Relaxed structures from a DFT study of interstitial H near the interface of Al2O3 on 4H-SiC(0001)

They can include metastable forms and reference structures, such as a clean host or a free molecule. Learned potentials proposed many of the starting structures, and made any amorphous part.

A periodic cell (Al100C150H9O162Si150, charge -1), relaxed in HSE06:
571
Lattice="10.6706 11.0892 0 -11.5242 11.0892 0 0.2194 0.2714 24.2736" pbc="T T T"
C -3.358 11.878 0.127
C 7.74 11.877 0.128
C -0.782 3.073 0.227
C -3.794 3.737 0.22
C -4.621 6.647 0.231
C 0.426 8.199 0.207
C -5.521 9.618 0.187
C 5.577 9.619 0.182
C -1.209 14.163 0.228
C -4.221 14.827 0.219
C -7.252 15.517 0.178
C 3.846 15.518 0.185
C -5.047 17.736 0.227
C 0.002 19.287 0.212
C -2.852 19.992 0.249
C 0.047 0.081 0.29
C -7.677 7.507 0.282
C 3.421 7.507 0.273
C -2.427 8.903 0.256
C -8.519 10.47 0.275
C 2.577 10.47 0.27
C -0.382 11.174 0.286
C -6.36 12.598 0.323
C 4.737 12.597 0.324
C 2.204 2.325 0.368
C 1.281 5.226 0.366
C -1.646 5.969 0.432
C 1.778 13.416 0.376
C 0.854 16.315 0.372
C -2.074 17.058 0.433
Si -2.5 2.511 0.8
Si -6.367 6.182 0.776
Si 4.73 6.182 0.774
Si -4.211 8.392 0.8
Si 6.889 8.393 0.792
Si -5.049 11.346 0.812
Si 6.047 11.343 0.815
Si -2.928 13.602 0.8
Si 0.45 1.83 0.887
Si -3.374 5.439 0.912
Si 1.695 7.006 0.871
Si -7.186 9.201 0.909
Si 3.911 9.2 0.906
Si -10.232 9.89 0.889
Si 0.861 9.893 0.881
Si -2.106 10.673 0.861
Si 8.992 10.671 0.86
Si 0.022 12.92 0.889
Si 5.171 14.348 0.854
Si -5.927 14.352 0.854
Si -3.804 16.53 0.913
Si 1.268 18.094 0.874
Si 2.625 4.042 1
Si -1.191 7.691 0.996
Si 3.054 12.149 0.991
Si -8.044 12.153 0.988
Si 2.199 15.134 1.008
Si -1.62 18.78 0.993
Si -0.398 4.733 1.062
Si -0.828 15.821 1.061
C -2.505 2.514 2.729
C -6.368 6.217 2.71
C 4.728 6.218 2.702
C -4.197 8.431 2.717
C 6.907 8.433 2.701
C -5.063 11.379 2.729
C 6.034 11.376 2.73
C -2.933 13.605 2.728
C 0.484 1.795 2.779
C 2.609 4.01 2.837
C -3.371 5.463 2.794
C 1.743 6.96 2.769
C -1.221 7.699 2.847
C -7.213 9.197 2.781
C 3.882 9.197 2.772
C -10.189 9.917 2.778
C 0.901 9.924 2.763
C -2.084 10.662 2.756
C 9.017 10.66 2.756
C -8.059 12.138 2.83
C 3.039 12.138 2.833
C 0.056 12.887 2.781
C -5.929 14.353 2.755
C 5.169 14.35 2.756
C -3.801 16.554 2.794
C 1.317 18.048 2.778
C -1.648 18.788 2.845
C -0.384 4.735 2.889
C 2.184 15.106 2.852
C -0.814 15.824 2.889
Si -1.234 1.295 3.396
Si -2.104 4.227 3.438
Si -5.084 4.987 3.393
Si 3.038 5.744 3.412
Si -2.94 7.197 3.412
Si -5.917 7.94 3.361
Si 5.187 7.943 3.353
Si -8.916 8.684 3.414
Si 2.173 8.691 3.405
Si -0.804 9.435 3.42
Si -3.788 10.156 3.38
Si 7.31 10.153 3.379
Si -6.76 10.904 3.416
Si 4.335 10.895 3.431
Si -9.775 11.64 3.421
Si 1.321 11.639 3.421
Si -1.663 12.386 3.397
Si -4.641 13.113 3.37
Si 6.458 13.106 3.371
Si -7.619 13.872 3.437
Si 3.479 13.867 3.44
Si -2.538 15.319 3.438
Si -5.519 16.084 3.405
Si 2.615 16.84 3.419
Si -3.372 18.287 3.41
Si -1.231 20.523 3.42
Si 0.906 3.503 3.463
Si 0.062 6.474 3.477
Si 0.476 14.593 3.465
Si -0.373 17.561 3.464
C 5.213 7.954 5.234
C -1.231 1.295 5.295
C 0.905 3.498 5.336
C -2.092 4.24 5.321
C 3.03 5.695 5.277
C 0.073 6.472 5.346
C -2.94 7.206 5.301
C -5.923 7.942 5.27
C -8.911 8.681 5.305
C 2.152 8.712 5.271
C -0.809 9.438 5.306
C -3.794 10.158 5.279
C 7.312 10.159 5.278
C -6.775 10.899 5.301
C 4.318 10.881 5.31
C -9.769 11.638 5.307
C 1.325 11.646 5.307
C -1.66 12.387 5.295
C -4.648 13.116 5.276
C 6.452 13.11 5.277
C -7.625 13.855 5.318
C 3.472 13.859 5.32
C 0.48 14.596 5.338
C -2.524 15.331 5.321
C -5.522 16.094 5.296
C 5.591 16.079 5.289
C 2.615 16.826 5.31
C -0.37 17.556 5.338
C -3.363 18.294 5.3
C -1.228 20.523 5.306
Si 0.475 1.779 5.937
Si 2.616 4.003 5.933
Si -0.372 4.748 5.944
Si -3.369 5.481 5.923
Si -6.347 6.225 5.924
Si -1.22 7.701 5.928
Si -4.22 8.436 5.917
Si 6.878 8.438 5.912
Si -7.2 9.173 5.921
Si 0.902 9.917 5.926
Si -2.091 10.66 5.918
Si 9.007 10.661 5.918
Si -5.069 11.391 5.913
Si 6.019 11.379 5.913
Si -8.057 12.132 5.925
Si 3.045 12.118 5.925
Si 0.05 12.869 5.937
Si -2.95 13.609 5.926
Si 8.149 13.606 5.926
Si -5.917 14.369 5.918
Si 5.184 14.351 5.919
Si 2.192 15.094 5.938
Si -0.811 15.828 5.945
Si -3.814 16.573 5.923
Si 1.336 18.048 5.945
Si -1.661 18.794 5.928
Si 0.48 21.002 5.931
Si 4.696 6.277 5.953
Si 1.831 6.981 5.972
Si 3.876 9.098 5.955
H 3.475 7.466 6.572
C 0.482 1.775 7.82
C 2.618 4.004 7.824
C -0.382 4.731 7.828
C -3.361 5.488 7.805
C 4.783 6.194 7.848
C -1.238 7.712 7.806
C -4.228 8.438 7.804
C 6.87 8.438 7.807
C -7.208 9.176 7.816
C 0.911 9.907 7.816
C -2.092 10.662 7.803
C 9.008 10.661 7.804
C -5.077 11.384 7.798
C 6.027 11.391 7.801
C -8.058 12.133 7.808
C 3.036 12.144 7.81
C 0.054 12.868 7.82
C -2.952 13.608 7.815
C 8.147 13.608 7.815
C -5.909 14.351 7.807
C 5.188 14.36 7.807
C 2.191 15.096 7.822
C -0.803 15.826 7.827
C -3.78 16.577 7.807
C 4.323 17.315 7.812
C 1.334 18.041 7.828
C -1.658 18.798 7.805
C 0.484 20.994 7.814
C 1.721 6.939 7.861
C 3.901 9.225 7.857
Si -0.814 3.003 8.432
Si -1.655 5.99 8.442
Si 3.468 7.455 8.378
Si -2.521 8.934 8.435
Si 8.574 8.933 8.436
Si -8.486 10.416 8.449
Si -0.372 11.132 8.431
Si -3.384 11.88 8.436
Si 7.715 11.882 8.437
Si -6.345 12.629 8.42
Si 4.751 12.629 8.421
Si -9.33 13.369 8.444
Si 1.767 13.37 8.444
Si -1.241 14.093 8.433
Si -7.189 15.581 8.445
Si 3.904 15.586 8.436
Si -2.083 17.077 8.441
Si 0.048 19.269 8.448
Si -0.801 22.223 8.432
Si 1.324 5.225 8.466
Si -4.636 6.711 8.451
Si 0.469 8.178 8.458
Si -5.501 9.663 8.455
Si 5.599 9.673 8.468
Si 2.614 10.426 8.46
Si -4.211 14.87 8.452
Si 6.89 14.869 8.452
Si 0.905 16.316 8.457
Si -5.058 17.795 8.462
Si 3.04 18.541 8.451
C -0.826 2.988 10.313
C -1.639 6.007 10.315
C -4.631 6.708 10.335
C 3.455 7.448 10.332
C -2.527 8.942 10.314
C 8.574 8.941 10.315
C -0.372 11.123 10.315
C -3.408 11.875 10.333
C 7.692 11.875 10.335
C -6.346 12.643 10.294
C 4.751 12.644 10.295
C -1.255 14.08 10.313
C -7.196 15.575 10.34
C 3.905 15.581 10.33
C -2.065 17.095 10.315
C -5.052 17.797 10.349
C 3.029 18.536 10.348
C 0.058 19.256 10.342
C -0.795 22.208 10.314
C 1.328 5.204 10.374
C 0.48 8.173 10.354
C -5.513 9.656 10.361
C 5.591 9.659 10.377
C -8.487 10.428 10.355
C 2.605 10.435 10.367
C -9.325 13.37 10.356
C 1.771 13.376 10.356
C -4.199 14.892 10.37
C 6.9 14.892 10.369
C 0.903 16.298 10.363
Si 0.475 1.764 10.894
Si 2.628 4.005 10.946
Si -0.408 4.728 10.94
Si 4.755 6.23 10.93
Si 3.873 9.161 10.944
Si -2.1 10.66 10.899
Si 8.999 10.658 10.9
Si 0.046 12.855 10.894
Si -2.97 13.596 10.893
Si 8.131 13.595 10.893
Si -5.9 14.36 10.915
Si 5.201 14.359 10.912
Si 2.202 15.097 10.941
Si -0.835 15.818 10.937
Si 4.339 17.312 10.937
Si 0.481 20.974 10.947
Si -3.309 5.549 11.03
Si 1.764 6.927 10.954
Si -1.239 7.729 10.958
Si -4.223 8.425 10.992
Si 6.876 8.424 11.001
Si -7.221 9.169 10.951
Si 0.905 9.89 10.954
Si -5.123 11.385 10.974
Si 5.977 11.386 10.979
Si -8.033 12.16 10.955
Si 3.063 12.161 10.958
Si -3.736 16.637 11.034
Si 1.327 18.013 10.962
Si -1.666 18.817 10.954
H 0.497 1.715 12.37
H 4.728 6.192 12.424
H 0.069 12.809 12.37
H 4.307 17.286 12.428
O -0.533 4.658 12.522
O -2.023 10.741 12.535
O 9.079 10.736 12.536
O -0.942 15.749 12.52
O 2.786 4.018 12.63
O 1.839 6.879 12.626
O -1.355 7.907 12.613
O -4.189 8.292 12.59
O 6.922 8.288 12.6
O -7.349 9.259 12.605
O 3.746 9.263 12.605
O 0.882 9.699 12.602
O -5.351 11.431 12.604
O 5.75 11.451 12.613
O -7.886 12.253 12.634
O 3.213 12.262 12.638
O -3.087 13.533 12.558
O 8.015 13.532 12.559
O -5.9 14.284 12.59
O 5.197 14.29 12.586
O 2.364 15.115 12.624
O 1.411 17.967 12.626
O -1.772 18.992 12.61
O 0.461 20.776 12.592
O -3.106 5.722 12.659
O -3.508 16.794 12.666
Al -2.987 7.431 13.545
Al -6.855 10.835 13.467
Al 4.24 10.834 13.465
Al -7.484 14.012 13.545
Al 3.616 14.012 13.542
Al -3.401 18.516 13.551
Al -1.734 4.085 13.661
Al 2.02 8.495 13.657
Al -0.942 9.445 13.679
Al -1.966 12.14 13.742
Al 9.138 12.131 13.743
Al 6.482 13.446 13.742
Al -4.613 13.459 13.748
Al -2.164 15.196 13.652
Al 1.59 19.582 13.662
Al -1.36 20.529 13.677
Al 2.556 5.427 13.92
Al 2.127 16.51 13.926
O -0.766 2.608 14.137
O -1.202 13.708 14.134
O -0.642 11.12 14.419
O 10.469 11.115 14.412
O -3.353 3.77 14.582
O -2.403 8.908 14.613
O -8.377 10.138 14.596
O 2.721 10.139 14.598
O -3.571 12.122 14.599
O 7.534 12.117 14.601
O -6.381 13.057 14.636
O 4.722 13.063 14.637
O -3.78 14.866 14.587
O -2.816 19.992 14.615
O 3.938 4.401 14.726
O 2.875 7.087 14.723
O 3.51 15.488 14.725
O 2.448 18.172 14.721
O 0.48 8.8 14.773
O 0.056 19.88 14.772
Al -10.017 11.026 14.874
Al 1.071 11.018 14.867
O -9.51 12.74 14.9
O 1.577 12.734 14.896
O 1.272 4.541 14.955
O 0.843 15.628 14.955
Al 0.708 2.789 15.059
O -1.323 5.205 15.056
O -5.958 10.485 15.141
O 5.138 10.492 15.143
Al 0.274 13.876 15.056
O -1.75 16.309 15.051
O -3.456 6.819 15.237
O -3.885 17.91 15.239
Al -3.129 5.137 15.714
Al -3.556 16.23 15.718
Al -4.416 11.19 15.778
Al 6.683 11.19 15.78
Al 0.149 5.48 15.974
Al -0.279 16.57 15.974
Al -7.284 9.622 16.063
Al 3.812 9.622 16.064
Al -2.946 8.385 16.216
Al -6.788 12.464 16.236
Al 4.313 12.46 16.234
Al -3.37 19.474 16.217
Al -7.087 15.479 16.413
Al 4.012 15.475 16.412
Al 2.834 7.165 16.478
Al 2.409 18.252 16.478
O -0.141 2.393 16.642
O 0.966 6.894 16.607
Al 0.37 8.623 16.597
O -10.522 10.667 16.627
O 0.573 10.665 16.627
O -0.574 13.483 16.641
O 0.542 17.981 16.609
Al -0.055 19.71 16.597
O -6.573 8.012 16.824
O 4.524 8.012 16.823
O -8.792 8.882 16.846
O -5.303 15.465 16.762
O 5.795 15.463 16.76
O 2.304 8.883 16.851
O -3.735 10.018 16.893
O 7.364 10.017 16.892
O -5.13 12.475 16.893
O 5.971 12.474 16.895
O -7.633 11.124 17.027
O 3.464 11.124 17.03
O -7.481 13.86 17.132
O 3.617 13.857 17.129
O -1.395 8.462 17.153
O -1.819 19.549 17.155
O -2.214 5.068 17.318
O 3.247 5.536 17.263
O -2.637 16.161 17.318
O 2.822 16.623 17.261
Al 0.231 0.943 17.563
O 0.347 4.707 17.635
Al -0.199 12.031 17.556
O -0.079 15.796 17.634
O -3.811 7.451 17.711
Al -4.681 14.039 17.695
Al 6.418 14.038 17.696
O -4.237 18.541 17.712
Al -1.061 3.571 17.753
Al -1.489 14.662 17.755
Al -9.181 10.437 17.859
Al 1.914 10.44 17.858
O -3 13.723 18.09
O 8.1 13.721 18.091
Al -5.473 7.785 18.202
Al 5.624 7.784 18.202
Al 1.88 5.165 18.416
Al -2.465 6.477 18.359
O -9.684 12.181 18.383
O 1.408 12.184 18.379
Al 1.453 16.254 18.413
Al -2.888 17.571 18.36
O -1.448 11.236 18.539
O 9.652 11.231 18.541
O 0.578 9.06 18.63
Al -8.25 13.194 18.573
Al 2.845 13.193 18.57
O 0.155 20.151 18.629
Al -3.97 10.315 18.68
Al 7.126 10.313 18.68
O -5.55 9.484 18.89
O 5.545 9.485 18.887
Al -1.2 9.062 18.978
Al -1.625 20.159 18.981
O -0.47 2.622 19.24
O 2.372 3.549 19.202
O -0.902 13.72 19.244
O 1.946 14.638 19.2
O -8.396 9.986 19.347
O -1.286 7.236 19.42
O 2.693 9.995 19.351
Al -2.379 12.555 19.399
Al 8.719 12.551 19.401
O -5.366 14.552 19.363
O 5.732 14.551 19.364
O -1.708 18.328 19.423
O -5.741 6.463 19.517
O 5.357 6.463 19.517
O -4.156 11.902 19.547
O 6.944 11.9 19.547
O -6.927 12.275 19.483
O 4.169 12.276 19.483
O -2.905 9.307 19.614
O 8.19 9.304 19.613
O 1.694 6.428 19.685
Al -6.789 10.466 19.677
Al 4.305 10.465 19.676
O 1.269 17.516 19.684
O -2.972 5.514 19.766
Al 1.78 8.418 19.842
O -3.396 16.605 19.765
Al 1.353 19.507 19.844
Al -4.628 5.118 19.95
Al -5.052 16.209 19.948
Al 1.007 2.836 20.12
Al 0.58 13.927 20.117
Al -5.612 13.143 20.458
Al 5.483 13.142 20.46
O -7.725 8.12 20.621
O 3.378 8.126 20.609
Al -1.674 6.29 20.927
Al -2.097 17.38 20.927
O -0.891 9.7 20.963
O 1.085 12.459 21.049
O -1.318 20.791 20.955
Al -6.671 6.888 21.067
Al 4.425 6.891 21.068
O -10.011 12.456 21.05
O 0.675 4.176 21.198
O -1.916 12.245 21.201
O 9.185 12.247 21.205
O 0.254 15.266 21.201
Al 1.502 5.807 21.43
Al -2.582 9.191 21.416
Al 8.517 9.189 21.413
O -6.59 10.318 21.441
O 4.509 10.32 21.439
Al 1.079 16.897 21.431
O 1.367 9.08 21.526
Al -0.379 11.354 21.498
Al 10.721 11.351 21.501
O 0.939 20.178 21.528
O 3.421 5.468 21.607
O -7.107 13.641 21.611
O 3.988 13.643 21.613
O 2.996 16.556 21.611
O -0.08 6.841 21.732
O -2.82 7.401 21.714
O -0.501 17.932 21.733
O -3.244 18.49 21.715
O -4.653 5.147 21.785
O -4.323 13.43 21.792
O 6.773 13.428 21.792
O -5.077 16.237 21.783
O -5.371 7.873 21.861
O 5.73 7.874 21.855
O -1.855 4.696 22.018
Al 3.025 9.328 22.047
O -3.836 10.358 21.971
O 7.265 10.358 21.97
O -2.278 15.786 22.017
Al -8.073 9.326 22.051
Al -8.544 12.529 22.136
Al 2.55 12.532 22.137
Al -3.271 12.032 22.386
Al 7.827 12.03 22.387
Al -3.443 3.956 22.528
Al -0.011 8.521 22.535
Al -5.35 9.591 22.497
Al 5.749 9.592 22.495
Al -3.869 15.048 22.527
Al -0.434 19.611 22.538
Al -4.212 6.784 22.578
Al -7.585 15.151 22.626
Al 3.511 15.151 22.631
Al -4.638 17.874 22.575
Al -0.262 4.218 22.745
Al -0.686 15.306 22.745
O -8.339 10.959 23.047
O 2.754 10.961 23.041
O -7.566 8.053 23.144
O 3.533 8.05 23.133
O -1.742 9.144 23.131
O -0.053 11.453 23.147
O -2.16 20.234 23.125
O 2.605 2.813 23.186
O 1.222 5.264 23.226
O -11.139 11.434 23.15
O 2.18 13.904 23.194
O 0.798 16.353 23.231
H -6.164 12.866 23.503
H 4.932 12.863 23.504
H -1.375 6.288 23.618
H -1.805 17.376 23.618
